Relaxed point defects in MoWS2Se2 (Pmma)

Each is one defect in a periodic cell, named by the atoms that it adds and removes. Nearby atoms may have rearranged, and its site needn't be the most stable one. Unless it was free, the lattice is the bulk crystal's, which may come from another functional.

One Se vacancy (Mo12S24Se23W12, charge -1, atomic moments summing to 0.9 μB), loosely relaxed in r2SCAN+rVV10:
71
Lattice="0 0 11.2026 0 -9.7036 5.6013 12.8437 0 0" pbc="T T T"
Se 1.503 -1.503 0.945
Se 4.865 -1.588 0.984
S 8.095 -0.012 1.827
S 11.181 -0.002 1.827
Mo 3.164 -3.205 1.934
Mo 9.642 -3.242 3.673
Mo 9.636 -0.007 3.673
S 4.75 -6.463 3.775
S 1.632 -3.241 3.783
S 4.706 -3.223 3.769
S 1.684 -6.544 3.856
Se 7.961 -4.859 4.634
Se 11.323 -4.86 4.637
Se 7.957 -1.625 4.636
Se 11.319 -1.621 4.633
W 3.285 -8.133 4.73
W 3.192 -4.87 4.68
W 3.169 -1.603 4.653
W 9.632 -8.095 6.526
W 9.64 -4.863 6.525
Se 4.849 -1.617 6.544
W 9.639 -1.627 6.524
Se 4.989 -8.055 6.563
Se 1.554 -4.981 6.593
Se 4.893 -4.843 6.563
Se 1.505 -1.622 6.563
Mo 3.217 -9.584 7.423
S 8.094 -6.475 7.429
S 11.182 -6.484 7.429
S 8.096 -3.244 7.428
S 11.182 -3.245 7.428
S 8.097 -0.01 7.43
S 11.181 -0.008 7.428
Mo 3.19 -3.242 7.528
Mo 3.187 -0.001 7.542
Mo 3.305 -6.522 7.585
S 4.719 -9.697 9.323
S 1.666 -9.637 9.281
S 1.657 -6.504 9.333
Mo 9.635 -6.476 9.274
Mo 9.639 -3.241 9.275
Mo 9.643 -0.007 9.277
S 4.784 -6.449 9.416
S 1.653 -3.226 9.379
S 4.725 -3.233 9.376
S 4.772 -0.007 9.362
Se 7.955 -8.093 10.238
Se 11.316 -8.092 10.235
Se 7.956 -4.856 10.238
Se 11.319 -4.86 10.234
Se 7.958 -1.623 10.236
Se 11.322 -1.624 10.236
W 3.205 -8.074 10.265
W 3.188 -4.85 10.282
W 3.201 -1.597 10.289
W 9.638 -8.095 12.126
W 9.641 -4.861 12.125
W 9.641 -1.625 12.125
Se 1.522 -8.088 12.165
Se 4.861 -8.085 12.177
Se 1.502 -4.846 12.174
Se 4.849 -4.831 12.185
S 8.098 -6.477 13.031
S 11.182 -6.479 13.03
S 8.098 -3.243 13.029
S 11.184 -3.242 13.028
Mo 3.186 -6.469 13.148
Mo 9.644 -6.478 14.878
S 1.665 -9.668 15.044
Se 7.96 -8.093 15.834
Se 11.328 -8.094 15.852

One Mo vacancy (Mo11S24Se24W12, charge -2, atomic moments summing to 1.5 μB), relaxed in r2SCAN+rVV10:
71
Lattice="0 0 11.2026 0 -9.7036 5.6013 12.8437 0 0" pbc="T T T"
Se 1.611 -1.475 1.002
Se 4.813 -1.474 1.003
S 8.091 -0.006 1.831
S 11.177 -0.006 1.832
Mo 3.212 -3.205 1.918
Mo 9.635 -3.238 3.676
Mo 9.634 -0.006 3.68
S 1.661 -6.433 3.751
S 4.761 -6.437 3.756
S 1.669 -3.212 3.76
S 4.757 -3.214 3.76
S 1.68 -0.016 3.867
S 4.755 -0.016 3.872
Se 7.951 -4.857 4.638
Se 11.316 -4.858 4.637
Se 7.947 -1.621 4.638
Se 11.322 -1.621 4.637
W 3.213 -4.827 4.664
W 3.214 -1.643 4.713
Se 1.585 -8.132 6.522
Se 4.822 -8.147 6.531
W 9.634 -8.094 6.525
W 9.634 -4.863 6.527
Se 1.524 -4.842 6.547
Se 4.902 -4.842 6.547
W 9.634 -1.626 6.524
Se 1.533 -1.629 6.592
Se 4.894 -1.627 6.593
Mo 3.213 -6.472 7.426
S 8.088 -6.48 7.429
S 11.18 -6.48 7.43
S 8.092 -3.244 7.432
S 11.176 -3.243 7.431
S 8.092 -0.007 7.432
S 11.176 -0.009 7.431
Mo 3.213 -3.241 7.547
S 1.707 -6.552 9.337
S 4.721 -6.551 9.337
Mo 9.634 -6.48 9.276
Mo 9.634 -3.24 9.279
Mo 9.634 -0.007 9.28
S 1.666 -3.254 9.381
S 4.761 -3.252 9.383
S 1.663 -0.005 9.363
S 4.758 -0.002 9.365
Se 7.946 -8.095 10.24
Se 11.323 -8.095 10.239
Se 7.951 -4.859 10.238
Se 11.317 -4.861 10.237
W 3.211 -1.615 10.247
Se 7.946 -1.623 10.244
Se 11.322 -1.623 10.244
W 3.214 -4.872 10.26
W 3.216 -8.173 10.357
W 9.634 -8.095 12.126
W 9.635 -4.857 12.128
Se 1.53 -4.816 12.139
Se 4.896 -4.815 12.14
W 9.634 -1.623 12.128
Se 1.527 -8.068 12.209
Se 4.9 -8.066 12.214
S 8.092 -6.476 13.031
S 11.177 -6.476 13.032
S 8.089 -3.238 13.032
S 11.18 -3.238 13.031
Mo 3.213 -9.696 13.144
Mo 3.213 -6.427 13.125
Mo 9.634 -6.478 14.88
W 3.208 -8.07 15.81
Se 7.946 -8.092 15.843
Se 11.321 -8.092 15.842

One Mo vacancy (Mo11S24Se24W12, charge -1, atomic moments summing to 0.6 μB), loosely relaxed in r2SCAN+rVV10:
71
Lattice="0 0 11.2026 0 -9.7036 5.6013 12.8437 0 0" pbc="T T T"
Se 1.616 -1.471 0.993
Se 4.841 -1.501 0.976
S 8.092 -0.005 1.829
S 11.176 -0.005 1.829
Mo 3.215 -3.196 1.877
Mo 9.634 -3.238 3.673
Mo 9.634 -0.005 3.677
S 1.667 -6.439 3.765
S 4.755 -6.441 3.765
S 1.68 -3.19 3.754
S 4.745 -3.193 3.754
S 1.653 -0.005 3.901
S 4.764 -0.005 3.894
Se 7.953 -4.856 4.634
Se 11.314 -4.856 4.634
Se 7.95 -1.621 4.636
Se 11.318 -1.621 4.635
W 3.212 -4.82 4.663
W 3.213 -1.61 4.724
Se 1.588 -8.155 6.549
W 9.634 -8.093 6.524
Se 4.9 -4.854 6.545
W 9.634 -4.861 6.524
Se 1.524 -4.848 6.544
W 9.634 -1.625 6.523
Se 4.826 -8.169 6.551
Se 1.535 -1.632 6.599
Se 4.891 -1.631 6.599
Mo 3.208 -6.488 7.438
S 8.089 -6.478 7.427
S 11.179 -6.478 7.427
S 8.092 -3.242 7.429
S 11.176 -3.242 7.429
S 8.093 -0.007 7.43
S 11.176 -0.008 7.43
Mo 3.214 -3.253 7.544
S 1.697 -6.545 9.342
S 4.722 -6.548 9.342
Mo 9.634 -6.477 9.274
Mo 9.634 -3.239 9.276
Mo 9.635 -0.006 9.278
S 1.665 -3.256 9.38
S 4.763 -3.26 9.378
S 1.662 -0.002 9.362
Se 7.949 -8.092 10.238
Se 11.319 -8.093 10.237
Se 7.953 -4.858 10.236
Se 11.315 -4.859 10.235
W 3.216 -1.616 10.244
Se 7.949 -1.622 10.241
Se 11.32 -1.623 10.241
W 3.212 -4.874 10.261
W 3.208 -8.157 10.36
W 9.634 -8.093 12.125
W 9.635 -4.857 12.126
Se 1.523 -4.823 12.137
Se 4.901 -4.829 12.137
W 9.634 -1.623 12.126
Se 1.523 -8.067 12.217
Se 4.898 -8.065 12.215
S 8.092 -6.475 13.03
S 11.176 -6.475 13.03
S 8.09 -3.238 13.029
S 11.179 -3.237 13.029
Mo 3.212 -9.697 13.143
Mo 3.21 -6.433 13.132
Mo 9.634 -6.476 14.877
S 4.764 -9.702 14.961
W 3.212 -8.088 15.82
Se 7.949 -8.091 15.841
Se 11.318 -8.091 15.84

One interstitial S atom (Mo12S25Se24W12, charge -2), relaxed in r2SCAN+rVV10:
73
Lattice="0 0 11.2026 0 -9.7036 5.6013 12.8437 0 0" pbc="T T T"
S 6.424 -0.001 0.001
Se 4.735 -1.655 0.985
Se 1.393 -1.625 0.987
S 11.329 -0.003 1.824
Mo 3.082 -0.004 1.932
Mo 3.037 -3.264 1.96
Mo 9.748 -3.23 3.66
Mo 9.79 -0.004 3.677
S 1.551 -6.457 3.78
S 4.631 -6.482 3.793
S 1.539 -3.238 3.815
S 4.633 -3.24 3.777
S 4.639 -0.001 3.772
Se 8.075 -4.862 4.611
Se 11.444 -4.829 4.62
Se 8.067 -1.611 4.624
Se 11.436 -1.628 4.632
W 3.066 -8.092 4.687
W 3.097 -4.853 4.699
W 3.1 -1.619 4.685
W 9.789 -8.091 6.511
W 9.752 -4.856 6.502
W 9.747 -1.625 6.516
Se 1.399 -8.082 6.586
Se 4.75 -8.067 6.585
Se 4.777 -4.862 6.588
Se 1.404 -4.833 6.578
Se 1.412 -1.623 6.567
Se 4.779 -1.612 6.577
S 8.273 -9.701 7.44
S 8.22 -6.484 7.405
S 11.301 -6.459 7.421
S 8.21 -3.244 7.422
S 11.306 -3.24 7.391
S 8.208 -0.002 7.426
S 11.292 -0.005 7.406
Mo 3.098 -3.229 7.538
Mo 3.041 -6.443 7.559
Mo 9.806 -3.263 9.24
Mo 9.749 -6.477 9.262
S 1.556 -9.702 9.394
S 1.541 -6.466 9.409
S 4.637 -6.462 9.377
S 1.546 -3.247 9.379
S 4.627 -3.222 9.395
S 1.519 0 9.374
S 4.574 -0.005 9.36
Se 8.069 -8.095 10.222
Se 11.435 -8.083 10.233
Se 11.442 -4.873 10.222
Se 8.07 -4.845 10.212
Se 8.097 -1.639 10.215
Se 11.448 -1.624 10.213
W 3.101 -8.081 10.284
W 3.095 -4.851 10.298
W 3.059 -1.616 10.288
W 9.748 -8.087 12.115
W 9.75 -4.853 12.101
W 9.781 -1.614 12.113
Se 1.411 -8.079 12.168
Se 4.78 -8.095 12.176
Se 1.403 -4.878 12.18
Se 4.772 -4.844 12.188
S 8.214 -6.466 13.022
S 11.308 -6.468 12.985
S 8.216 -3.224 13.007
S 11.297 -3.249 13.02
Mo 3.057 -9.702 13.122
Mo 3.1 -6.476 13.14
Mo 9.81 -6.442 14.84
Mo 9.765 -9.702 14.868
Se 8.112 -8.052 15.815
Se 11.455 -8.081 15.813

One interstitial S atom (Mo12S25Se24W12, charge -1, atomic moments summing to 0.8 μB), relaxed in r2SCAN+rVV10:
73
Lattice="0 0 11.2026 0 -9.7036 5.6013 12.8437 0 0" pbc="T T T"
Se 1.427 -1.559 0.937
Se 4.76 -1.541 0.909
Mo 3.088 -3.191 1.907
S 8.28 -0.081 1.911
S 11.33 -0.068 1.879
S 1.551 -6.389 3.725
S 4.639 -6.419 3.746
Mo 9.736 -3.298 3.707
S 1.558 -3.177 3.744
S 4.655 -3.178 3.74
Mo 9.789 -0.072 3.735
W 3.06 -8.019 4.634
W 3.105 -4.789 4.646
W 3.109 -1.557 4.632
Se 8.052 -4.918 4.666
Se 11.419 -4.91 4.657
Se 8.063 -1.676 4.676
Se 11.432 -1.7 4.678
Se 1.395 -8.013 6.54
Se 4.723 -7.958 6.543
W 9.743 -4.923 6.549
Se 1.405 -4.763 6.521
Se 4.777 -4.793 6.542
Se 1.417 -1.563 6.513
Se 4.781 -1.546 6.528
W 9.777 -8.163 6.579
W 9.745 -1.688 6.562
S 11.307 -3.308 7.431
Mo 3.092 -9.621 7.49
S 8.211 -6.548 7.46
S 11.296 -6.524 7.468
Mo 3.039 -6.367 7.512
S 8.212 -3.309 7.471
Mo 3.101 -3.166 7.489
S 8.201 -0.072 7.471
S 11.288 -0.064 7.456
S 1.559 -9.642 9.344
S 4.646 -9.634 9.329
Mo 9.746 -6.541 9.311
S 4.636 -6.398 9.329
Mo 9.809 -3.339 9.287
S 1.551 -3.182 9.332
S 4.636 -3.158 9.339
Mo 9.755 -0.085 9.31
S 1.541 -6.398 9.369
W 3.102 -8.018 10.238
W 3.07 -1.543 10.221
Se 8.066 -8.16 10.272
Se 11.43 -8.143 10.287
Se 8.07 -4.913 10.258
Se 11.442 -4.943 10.278
W 3.104 -4.783 10.251
Se 8.124 -1.748 10.257
Se 11.452 -1.693 10.26
S 6.424 -0.001 11.2
Se 1.415 -8.006 12.121
Se 4.784 -8.03 12.124
Se 1.428 -4.796 12.143
Se 4.795 -4.788 12.134
W 9.738 -8.149 12.168
W 9.742 -4.917 12.154
W 9.787 -1.688 12.165
Mo 3.058 -9.634 13.064
S 8.193 -6.528 13.06
S 11.289 -6.529 13.055
Mo 3.111 -6.408 13.093
S 8.208 -3.287 13.054
S 11.297 -3.317 13.075
S 1.517 -9.638 14.921
S 4.567 -9.625 14.888
Mo 9.76 -6.515 14.892
Se 8.088 -8.165 15.89
Se 11.42 -8.147 15.862

One interstitial Se atom (Mo12S24Se25W12, charge -2), relaxed in r2SCAN+rVV10:
73
Lattice="0 0 11.2026 0 -9.7036 5.6013 12.8437 0 0" pbc="T T T"
Se 6.424 -0.001 0.001
Se 4.674 -1.668 1.005
Se 1.356 -1.632 0.999
S 11.369 -0.003 1.825
Mo 3.035 -0.003 1.947
Mo 3.002 -3.274 1.976
Mo 9.771 -3.228 3.651
Mo 9.821 -0.005 3.673
S 1.521 -6.45 3.783
S 4.603 -6.489 3.807
S 1.51 -3.239 3.829
S 4.607 -3.243 3.788
S 4.609 0 3.774
Se 8.1 -4.86 4.6
Se 11.469 -4.824 4.612
Se 8.089 -1.611 4.617
Se 11.46 -1.63 4.626
W 3.021 -8.089 4.693
W 3.072 -4.854 4.709
W 3.074 -1.619 4.692
W 9.834 -8.089 6.505
W 9.777 -4.858 6.491
W 9.772 -1.627 6.509
Se 1.362 -8.074 6.599
Se 4.689 -8.051 6.607
Se 4.753 -4.859 6.599
Se 1.379 -4.826 6.585
Se 1.389 -1.623 6.574
Se 4.756 -1.61 6.583
S 8.324 -9.702 7.432
S 8.248 -6.493 7.391
S 11.332 -6.454 7.418
S 8.235 -3.248 7.411
S 11.334 -3.243 7.377
S 8.238 -0.003 7.424
S 11.324 -0.006 7.39
Mo 3.075 -3.226 7.546
Mo 3.006 -6.432 7.575
Mo 9.84 -3.274 9.224
Mo 9.772 -6.48 9.254
Mo 9.811 0.001 9.251
S 1.523 -9.7 9.41
S 1.513 -6.463 9.423
S 4.611 -6.458 9.388
S 1.515 -3.252 9.382
S 4.599 -3.214 9.409
S 1.479 0.001 9.374
S 4.524 -0.004 9.368
Se 8.091 -8.097 10.216
Se 11.459 -8.083 10.226
Se 11.468 -4.88 10.214
Se 8.094 -4.848 10.201
Se 8.158 -1.654 10.193
Se 11.485 -1.632 10.2
W 3.075 -8.079 10.291
W 3.07 -4.848 10.308
W 3.013 -1.617 10.295
W 9.773 -8.087 12.107
W 9.775 -4.852 12.091
W 9.826 -1.617 12.107
Se 1.388 -8.076 12.174
Se 4.758 -8.095 12.182
Se 1.378 -4.883 12.188
Se 4.747 -4.846 12.2
S 8.24 -6.464 13.012
S 11.337 -6.468 12.971
S 11.327 -3.256 13.017
S 8.245 -3.217 12.993
Mo 3.027 -9.701 13.127
Mo 3.076 -6.478 13.148
Mo 9.845 -6.432 14.823
Se 11.491 -8.074 15.8
Se 8.172 -8.039 15.795

One interstitial Se atom (Mo12S24Se25W12, charge -1, atomic moments summing to 0.8 μB), relaxed in r2SCAN+rVV10:
73
Lattice="0 0 11.2026 0 -9.7036 5.6013 12.8437 0 0" pbc="T T T"
Se 4.694 -1.574 0.944
Se 1.39 -1.575 0.961
Mo 3.05 -3.212 1.934
S 8.33 -0.071 1.895
S 11.368 -0.059 1.867
S 1.521 -6.394 3.74
Mo 9.761 -3.286 3.688
Mo 9.822 -0.063 3.722
S 4.609 -6.434 3.769
S 1.528 -3.189 3.771
S 4.627 -3.19 3.761
Se 8.079 -4.906 4.644
Se 11.448 -4.893 4.639
W 3.018 -8.026 4.652
W 3.079 -4.8 4.667
Se 8.087 -1.665 4.658
Se 11.459 -1.693 4.662
W 3.082 -1.567 4.651
W 9.77 -4.915 6.527
Se 1.378 -4.767 6.54
W 9.771 -1.679 6.543
Se 1.391 -1.574 6.53
Se 4.756 -1.554 6.545
W 9.821 -8.151 6.563
Se 1.36 -8.016 6.563
Se 4.671 -7.957 6.57
Se 4.752 -4.8 6.563
S 8.241 -6.546 7.437
S 11.334 -3.3 7.407
S 11.318 -0.056 7.43
Mo 3.049 -9.63 7.514
S 11.326 -6.509 7.453
Mo 3.004 -6.367 7.538
S 8.238 -3.303 7.45
Mo 3.076 -3.174 7.508
S 8.231 -0.063 7.457
S 4.617 -9.643 9.343
Mo 9.771 -6.533 9.292
S 4.609 -6.403 9.35
Mo 9.844 -3.339 9.262
S 1.521 -3.197 9.347
Mo 9.799 -0.076 9.285
S 1.529 -9.65 9.37
S 1.514 -6.406 9.393
S 4.607 -3.16 9.363
Se 8.095 -4.906 10.237
Se 8.176 -1.749 10.229
Se 11.487 -1.69 10.237
W 3.026 -1.555 10.237
Se 8.091 -8.152 10.254
Se 11.456 -8.133 10.27
W 3.076 -8.027 10.257
Se 11.469 -4.939 10.26
W 3.077 -4.791 10.273
Se 6.423 -0.001 11.2
W 9.765 -8.139 12.149
Se 1.388 -8.013 12.138
Se 4.76 -8.041 12.142
W 9.768 -4.906 12.132
W 9.829 -1.68 12.148
Se 1.399 -4.813 12.161
Se 4.769 -4.8 12.156
S 8.22 -6.516 13.039
S 11.319 -6.517 13.029
S 8.238 -3.272 13.031
Mo 3.025 -9.643 13.078
Mo 3.086 -6.42 13.111
S 11.326 -3.312 13.059
S 1.479 -9.647 14.932
S 4.517 -9.635 14.905
Mo 9.797 -6.494 14.866
Se 11.457 -8.131 15.839
Se 8.153 -8.133 15.856

One interstitial W atom (Mo12S24Se24W13, charge +4), relaxed in r2SCAN+rVV10:
73
Lattice="0 0 11.2026 0 -9.7036 5.6013 12.8437 0 0" pbc="T T T"
Se 4.802 -1.579 0.967
Mo 3.149 -3.233 1.91
S 8.165 -0.028 1.869
S 4.707 -3.233 3.746
Mo 9.694 -3.24 3.691
S 4.678 -0.015 3.734
S 4.731 -6.464 3.751
S 1.607 -3.26 3.753
Se 8.05 -1.579 4.632
W 3.172 -4.851 4.658
Se 11.349 -4.868 4.656
Se 7.986 -4.825 4.682
Se 11.39 -1.653 4.67
W 3.143 -1.647 4.658
Se 4.815 -8.095 6.545
W 9.609 -8.084 6.498
Se 1.443 -8.003 6.451
Se 1.483 -4.83 6.544
Se 4.859 -4.849 6.55
Se 4.857 -1.627 6.525
W 9.693 -1.625 6.546
W 9.684 -4.853 6.551
Se 1.491 -1.623 6.569
S 11.202 -9.665 7.335
S 11.236 -6.551 7.438
S 8.139 -3.237 7.434
S 8.121 -0.015 7.443
Mo 3.079 -9.675 7.511
Mo 3.17 -6.452 7.494
S 8.127 -6.462 7.467
Mo 3.172 -3.231 7.515
S 11.226 -3.243 7.454
S 11.21 -0.013 7.487
W 12.8 -8.346 8.421
Mo 9.783 -9.672 9.288
S 1.604 -6.544 9.339
S 4.715 -6.45 9.343
Mo 9.697 -6.464 9.308
S 1.615 -3.23 9.348
Mo 9.673 -3.244 9.288
S 1.632 0.001 9.324
Mo 9.65 -0.007 9.303
S 4.702 -3.228 9.37
S 4.719 -0.004 9.357
S 1.622 -9.653 9.452
Se 7.994 -4.87 10.248
W 3.151 -4.843 10.249
Se 11.352 -1.63 10.228
W 3.221 -8.07 10.299
Se 8.04 -8.101 10.252
Se 11.364 -4.831 10.268
W 3.149 -1.613 10.26
Se 7.98 -1.639 10.272
Se 11.418 -8.011 10.41
Se 1.489 -4.859 12.145
W 9.672 -4.865 12.149
Se 4.848 -4.826 12.124
W 9.699 -1.664 12.133
Se 1.46 -1.643 12.133
Se 1.515 -8.077 12.166
Se 4.899 -8.085 12.169
W 9.666 -8.087 12.2
S 11.234 -3.269 13.048
Mo 3.187 -9.702 13.102
Mo 3.193 -6.46 13.097
S 8.105 -6.472 13.053
S 11.198 -6.457 13.103
S 8.137 -3.244 13.056
Mo 9.639 -6.469 14.911
S 1.644 -6.45 14.918
W 3.175 -8.077 15.816
Se 7.931 -8.093 15.836
Se 11.323 -8.081 15.837

One interstitial W atom (Mo12S24Se24W13, charge +3, atomic moments summing to 2.8 μB), relaxed in r2SCAN+rVV10:
73
Lattice="0 0 11.2026 0 -9.7036 5.6013 12.8437 0 0" pbc="T T T"
W 9.635 -1.638 0.992
Mo 3.254 -0.022 1.832
S 11.17 -3.251 1.9
S 8.082 -3.233 1.899
S 8.074 -0.018 1.897
S 1.67 -3.26 3.699
S 4.759 -3.24 3.703
Mo 9.628 -3.23 3.747
S 4.765 -0.025 3.705
Mo 9.62 -6.462 3.762
Mo 9.587 -0.01 3.771
W 3.222 -4.865 4.6
W 3.204 -1.644 4.608
Se 7.926 -8.083 4.703
Se 11.296 -8.083 4.711
Se 7.948 -4.839 4.72
Se 11.312 -4.841 4.702
Se 7.927 -1.63 4.716
Se 11.298 -1.614 4.716
Se 1.595 -8.096 6.441
Se 4.92 -8.096 6.467
Se 1.543 -4.861 6.487
Se 4.914 -4.846 6.487
Se 1.53 -1.634 6.501
Se 4.894 -1.636 6.482
W 9.587 -8.087 6.586
W 9.637 -4.831 6.594
W 9.619 -1.61 6.603
Mo 3.255 -6.464 7.434
Mo 3.222 -0.014 7.441
S 11.148 -9.673 7.535
S 11.149 -6.501 7.534
S 8.076 -6.449 7.499
Mo 3.214 -3.245 7.456
S 8.082 -3.236 7.5
S 11.172 -3.215 7.503
S 8.063 -0.005 7.523
S 11.156 0 7.525
W 12.84 -8.093 8.394
S 1.691 -9.677 9.272
S 1.691 -6.506 9.272
S 4.767 -6.457 9.306
S 1.672 -3.225 9.303
S 4.76 -3.243 9.304
Mo 9.627 -3.235 9.347
S 1.685 -0.01 9.278
S 4.779 -0.013 9.28
Mo 9.588 -6.454 9.372
Mo 9.62 -0.002 9.363
W 3.253 -8.092 10.218
W 3.207 -4.838 10.211
W 3.224 -1.617 10.202
Se 7.92 -8.082 10.337
Se 7.926 -4.835 10.317
Se 11.296 -4.848 10.318
Se 7.946 -1.623 10.32
Se 11.31 -1.622 10.302
Se 11.251 -8.083 10.364
Se 1.546 -8.096 12.094
Se 4.915 -8.096 12.101
Se 1.532 -4.853 12.103
Se 4.896 -4.852 12.085
Se 1.546 -1.628 12.088
Se 4.916 -1.64 12.089
W 9.618 -4.858 12.204
W 9.598 -8.086 12.25
Mo 3.222 -6.473 13.043
S 8.063 -6.462 13.125
S 11.156 -6.466 13.127
Mo 3.215 -3.24 13.058
S 1.684 -6.475 14.88
S 4.778 -6.47 14.882
W 3.243 -8.093 15.755

One interstitial Mo atom (Mo13S24Se24W12, charge +4), relaxed in r2SCAN+rVV10:
73
Lattice="0 0 11.2026 0 -9.7036 5.6013 12.8437 0 0" pbc="T T T"
Se 4.829 -1.581 0.967
Mo 3.178 -3.233 1.913
S 8.142 -0.024 1.861
S 4.755 -6.467 3.749
S 4.734 -3.234 3.75
Mo 9.664 -3.238 3.689
S 4.702 -0.011 3.742
S 1.637 -3.26 3.757
Se 8.019 -1.58 4.633
W 3.201 -4.851 4.66
Se 11.323 -4.865 4.655
Se 7.961 -4.828 4.673
Se 11.357 -1.653 4.672
W 3.172 -1.647 4.666
Se 4.845 -8.094 6.547
W 9.601 -8.078 6.507
Se 1.484 -7.997 6.465
W 9.652 -4.855 6.547
Se 1.513 -4.83 6.545
Se 4.888 -4.846 6.55
Se 4.883 -1.622 6.532
W 9.663 -1.624 6.545
Se 1.515 -1.626 6.575
S 11.168 -9.687 7.339
S 11.21 -6.521 7.447
S 8.11 -3.236 7.432
S 8.097 -0.009 7.447
Mo 3.107 -9.675 7.515
S 8.098 -6.465 7.461
Mo 3.202 -6.448 7.499
Mo 3.201 -3.23 7.516
S 11.193 -3.244 7.45
S 11.186 -0.012 7.479
Mo 12.805 -8.403 8.417
Mo 9.751 -9.676 9.288
S 1.632 -6.518 9.337
S 4.743 -6.454 9.349
Mo 9.66 -6.459 9.304
Mo 9.643 -3.245 9.287
Mo 9.631 -0.006 9.301
S 1.647 -3.232 9.351
S 4.731 -3.226 9.37
S 4.742 -0.002 9.354
S 1.657 -9.674 9.453
Se 7.962 -4.863 10.25
Se 11.328 -1.632 10.223
W 3.232 -8.067 10.293
Se 8.008 -8.098 10.253
W 3.183 -4.842 10.252
Se 11.332 -4.832 10.267
W 3.178 -1.613 10.26
Se 7.954 -1.634 10.263
Se 11.377 -8.005 10.382
Se 1.517 -4.859 12.144
W 9.642 -4.868 12.149
Se 4.875 -4.829 12.133
W 9.669 -1.665 12.124
Se 1.493 -1.644 12.133
Se 1.533 -8.076 12.166
Se 4.914 -8.085 12.162
W 9.643 -8.087 12.192
S 11.204 -3.269 13.045
Mo 3.207 -9.701 13.104
Mo 3.216 -6.461 13.099
S 8.082 -6.476 13.055
S 11.174 -6.458 13.095
S 8.108 -3.245 13.052
S 1.658 -9.701 14.931
Mo 9.618 -6.468 14.908
S 1.671 -6.449 14.923
W 3.2 -8.077 15.822
Se 7.92 -8.091 15.844
Se 11.306 -8.079 15.838

One interstitial Mo atom (Mo13S24Se24W12, charge +2, atomic moments summing to 3.6 μB), relaxed in r2SCAN+rVV10:
73
Lattice="0 0 11.2026 0 -9.7036 5.6013 12.8437 0 0" pbc="T T T"
W 9.608 -1.669 1.008
S 8.06 -3.264 1.917
S 11.152 -3.28 1.913
S 8.065 -0.042 1.919
S 11.14 -0.031 1.933
S 1.685 -3.229 3.686
S 4.777 -3.207 3.688
Mo 9.595 -6.49 3.778
Mo 9.611 -3.261 3.759
Mo 9.59 -0.032 3.786
W 3.24 -4.832 4.585
W 3.222 -1.617 4.596
Se 7.912 -8.115 4.726
Se 11.276 -8.116 4.716
Se 7.929 -4.865 4.736
Se 11.295 -4.874 4.712
Se 7.923 -1.652 4.725
Se 11.287 -1.645 4.73
Se 1.599 -8.058 6.366
Se 4.937 -8.063 6.462
Se 1.555 -4.83 6.472
Se 4.919 -4.823 6.478
Se 1.547 -1.601 6.491
Se 4.913 -1.61 6.467
W 9.585 -8.123 6.604
W 9.619 -4.859 6.607
W 9.601 -1.643 6.618
Mo 3.253 -9.682 7.411
Mo 3.252 -6.442 7.417
Mo 3.23 -3.214 7.444
S 8.073 -6.487 7.518
S 11.127 -6.512 7.539
S 8.065 -3.268 7.515
S 11.156 -3.246 7.517
S 8.032 -0.052 7.541
S 11.126 -0.023 7.537
Mo 12.841 -8.094 8.402
S 1.716 -9.666 9.265
S 4.768 -9.692 9.286
S 1.701 -6.445 9.269
S 4.776 -6.433 9.284
S 1.689 -3.195 9.29
S 4.782 -3.212 9.287
S 4.811 0.001 9.259
Mo 9.588 -6.497 9.393
Mo 9.61 -3.269 9.361
Mo 9.594 -0.036 9.376
W 3.256 -8.055 10.2
W 3.233 -4.806 10.194
W 3.246 -1.589 10.185
Se 7.905 -8.116 10.342
Se 7.918 -4.875 10.325
Se 11.283 -4.88 10.338
Se 7.925 -1.661 10.332
Se 11.287 -1.653 10.318
Se 11.243 -8.118 10.439
Se 1.566 -8.063 12.088
Se 4.929 -8.064 12.078
Se 1.554 -4.823 12.087
Se 4.916 -4.814 12.073
Se 1.558 -1.595 12.068
Se 4.923 -1.6 12.08
W 9.596 -4.887 12.221
W 9.545 -8.115 12.274
Mo 3.247 -9.689 13.026
Mo 3.247 -6.439 13.029
Mo 3.231 -3.206 13.045
S 8.03 -6.476 13.147
S 11.126 -6.501 13.141
S 1.716 -9.678 14.866
S 1.715 -6.452 14.868
S 4.809 -6.424 14.864
W 3.296 -8.064 15.733
